Relaxed structures: I4/mmm Mn2Au(110) on R-3m Sb(01-15)

6 cells of Mn2Au(110) on 4 of Sb(01-15), with [001] along [2-1-10]; the film is strained by +4.1% and +2.4% in the plane and −3.6% along its normal. The learned potential PET-MAD placed the film on the substrate, for up to three pairs of terminations. DFT then relaxed up to 6 Å on each side of the interface, with the rest of the substrate held and the rest of the film rigid, and the same atoms of each slab alone.

The interface (30 Au, 60 Mn and 48 Sb atoms), relaxed in r2SCAN+rVV10:
138
Lattice="-8.6593 0 0 0 -14.6061 0 0 0 34.56" pbc="T T F"
Sb -8.657 -11.33 6.678
Sb -4.328 -11.33 6.678
Sb -6.492 -4.027 6.678
Sb -2.163 -4.027 6.678
Sb -6.493 -13.11 7.388
Sb -2.163 -13.11 7.388
Sb -8.658 -5.807 7.388
Sb -4.328 -5.807 7.388
Sb -6.499 -8.277 8.499
Sb -2.17 -8.277 8.499
Sb -4.334 -0.974 8.499
Sb -0.005 -0.974 8.499
Sb -4.333 -10.05 9.24
Sb -0.004 -10.05 9.24
Sb -6.498 -2.747 9.24
Sb -2.168 -2.747 9.24
Sb -6.501 -12.43 10.259
Sb -2.171 -12.43 10.259
Sb -4.336 -5.127 10.259
Sb -0.006 -5.127 10.259
Sb -4.335 -14.217 11.039
Sb -0.006 -14.217 11.039
Sb -6.5 -6.914 11.039
Sb -2.171 -6.914 11.039
Sb -6.396 -2.052 12.376
Sb -2.096 -2.039 12.377
Sb -4.391 -9.189 12.486
Sb -0.088 -9.083 12.492
Sb -4.253 -3.83 13.076
Sb -2.175 -10.967 13.183
Sb -6.614 -10.925 13.191
Sb -8.578 -3.777 13.196
Sb -8.645 -13.301 13.906
Sb -4.333 -13.317 13.996
Sb -4.975 -7.026 14.392
Sb -0.791 -6.933 14.529
Sb -6.497 -0.484 14.847
Sb -2.131 -0.454 14.816
Sb -7.223 -7.38 16.333
Sb -1.8 -10.485 16.388
Sb -2.941 -7.81 16.38
Sb -8.573 -2.813 16.407
Sb -6.884 -10.542 16.505
Sb -6.057 -4.44 16.523
Sb -2.43 -4.386 16.527
Sb -4.316 -12.045 16.722
Sb -4.224 -1.911 16.654
Sb -8.425 -13.313 16.896
Mn -2.738 -6.26 18.814
Mn -8.516 -11.102 18.859
Mn -7.08 -8.635 18.908
Mn -4.159 -8.605 18.944
Mn -8.481 -6.258 18.896
Au -5.602 -6.228 18.933
Mn -4.191 -3.849 18.88
Mn -2.722 -1.395 18.937
Mn -8.469 -1.29 18.864
Mn -4.147 -13.58 18.98
Au -1.413 -13.585 19.038
Mn -2.746 -11.103 19.02
Au -1.248 -8.681 18.951
Mn -7.094 -3.766 18.99
Au -1.227 -3.816 18.987
Au -5.654 -1.341 18.996
Mn -6.949 -13.534 19.057
Au -5.606 -10.991 19.072
Au -1.257 -11.117 21.244
Mn -8.491 -8.667 21.238
Mn -2.723 -8.677 21.241
Mn -7.062 -6.226 21.23
Mn -4.157 -6.239 21.211
Au -1.299 -6.223 21.213
Au -5.593 -3.791 21.24
Mn -2.741 -3.789 21.23
Mn -7.079 -1.367 21.248
Au -1.273 -1.378 21.222
Mn -8.492 -13.548 21.269
Au -5.589 -13.543 21.3
Mn -2.754 -13.547 21.297
Mn -7.091 -11.123 21.263
Mn -4.145 -11.116 21.289
Au -5.622 -8.683 21.254
Mn -8.484 -3.797 21.269
Mn -4.157 -1.374 21.265
Mn -7.071 -13.539 23.566
Mn -4.149 -13.539 23.566
Au -1.28 -13.539 23.566
Mn -8.479 -11.104 23.566
Au -5.61 -11.104 23.566
Mn -2.741 -11.104 23.566
Mn -7.071 -8.67 23.566
Mn -4.149 -8.67 23.566
Au -1.28 -8.67 23.566
Mn -8.479 -6.235 23.566
Au -5.61 -6.235 23.566
Mn -2.741 -6.235 23.566
Mn -7.071 -3.801 23.566
Mn -4.149 -3.801 23.566
Au -1.28 -3.801 23.566
Mn -8.479 -1.367 23.566
Au -5.61 -1.367 23.566
Mn -2.741 -1.367 23.566
Mn -8.479 -13.539 25.819
Au -5.61 -13.539 25.819
Mn -2.741 -13.539 25.819
Mn -7.071 -11.104 25.819
Mn -4.149 -11.104 25.819
Au -1.28 -11.104 25.819
Mn -8.479 -8.67 25.819
Au -5.61 -8.67 25.819
Mn -2.741 -8.67 25.819
Mn -7.071 -6.235 25.819
Mn -4.149 -6.235 25.819
Au -1.28 -6.235 25.819
Mn -8.479 -3.801 25.819
Au -5.61 -3.801 25.819
Mn -2.741 -3.801 25.819
Mn -7.071 -1.367 25.819
Mn -4.149 -1.367 25.819
Au -1.28 -1.367 25.819
Mn -7.071 -13.539 28.072
Mn -4.149 -13.539 28.072
Au -1.28 -13.539 28.072
Mn -8.479 -11.104 28.072
Au -5.61 -11.104 28.072
Mn -2.741 -11.104 28.072
Mn -7.071 -8.67 28.072
Mn -4.149 -8.67 28.072
Au -1.28 -8.67 28.072
Mn -8.479 -6.235 28.072
Au -5.61 -6.235 28.072
Mn -2.741 -6.235 28.072
Mn -7.071 -3.801 28.072
Mn -4.149 -3.801 28.072
Au -1.28 -3.801 28.072
Mn -8.479 -1.367 28.072
Au -5.61 -1.367 28.072
Mn -2.741 -1.367 28.072

The strained slab of I4/mmm Mn2Au(110) alone (30 Au and 60 Mn atoms), relaxed in r2SCAN+rVV10:
90
Lattice="-8.6593 0 0 0 -14.6061 0 0 0 22.4" pbc="T T F"
Mn -7.077 -13.54 6.604
Mn -4.172 -13.54 6.604
Au -1.295 -13.54 6.627
Mn -8.502 -11.106 6.604
Au -5.625 -11.106 6.627
Mn -2.748 -11.106 6.604
Mn -7.077 -8.671 6.604
Mn -4.172 -8.671 6.604
Au -1.295 -8.671 6.627
Mn -8.502 -6.237 6.604
Au -5.625 -6.237 6.627
Mn -2.748 -6.237 6.604
Mn -7.077 -3.803 6.604
Mn -4.172 -3.803 6.604
Au -1.295 -3.803 6.627
Mn -8.502 -1.368 6.604
Au -5.625 -1.368 6.627
Mn -2.748 -1.368 6.604
Mn -8.498 -13.54 8.892
Au -5.625 -13.54 8.908
Mn -2.752 -13.54 8.892
Mn -7.081 -11.105 8.892
Mn -4.168 -11.105 8.892
Au -1.295 -11.105 8.908
Mn -8.498 -8.671 8.892
Au -5.625 -8.671 8.908
Mn -2.752 -8.671 8.892
Mn -7.081 -6.236 8.892
Mn -4.168 -6.236 8.892
Au -1.295 -6.236 8.908
Mn -8.498 -3.802 8.892
Au -5.625 -3.802 8.908
Mn -2.752 -3.802 8.892
Mn -7.081 -1.368 8.892
Mn -4.168 -1.368 8.892
Au -1.295 -1.368 8.908
Mn -7.086 -13.539 11.2
Mn -4.164 -13.539 11.2
Au -1.295 -13.539 11.2
Mn -8.494 -11.104 11.2
Au -5.625 -11.104 11.2
Mn -2.756 -11.104 11.2
Mn -7.086 -8.67 11.2
Mn -4.164 -8.67 11.2
Au -1.295 -8.67 11.2
Mn -8.494 -6.236 11.2
Au -5.625 -6.236 11.2
Mn -2.756 -6.236 11.2
Mn -7.086 -3.801 11.2
Mn -4.164 -3.801 11.2
Au -1.295 -3.801 11.2
Mn -8.494 -1.367 11.2
Au -5.625 -1.367 11.2
Mn -2.756 -1.367 11.2
Mn -8.494 -13.539 13.453
Au -5.625 -13.539 13.453
Mn -2.756 -13.539 13.453
Mn -7.086 -11.104 13.453
Mn -4.164 -11.104 13.453
Au -1.295 -11.104 13.453
Mn -8.494 -8.67 13.453
Au -5.625 -8.67 13.453
Mn -2.756 -8.67 13.453
Mn -7.086 -6.236 13.453
Mn -4.164 -6.236 13.453
Au -1.295 -6.236 13.453
Mn -8.494 -3.801 13.453
Au -5.625 -3.801 13.453
Mn -2.756 -3.801 13.453
Mn -7.086 -1.367 13.453
Mn -4.164 -1.367 13.453
Au -1.295 -1.367 13.453
Mn -7.086 -13.539 15.707
Mn -4.164 -13.539 15.707
Au -1.295 -13.539 15.707
Mn -8.494 -11.104 15.707
Au -5.625 -11.104 15.707
Mn -2.756 -11.104 15.707
Mn -7.086 -8.67 15.707
Mn -4.164 -8.67 15.707
Au -1.295 -8.67 15.707
Mn -8.494 -6.236 15.707
Au -5.625 -6.236 15.707
Mn -2.756 -6.236 15.707
Mn -7.086 -3.801 15.707
Mn -4.164 -3.801 15.707
Au -1.295 -3.801 15.707
Mn -8.494 -1.367 15.707
Au -5.625 -1.367 15.707
Mn -2.756 -1.367 15.707
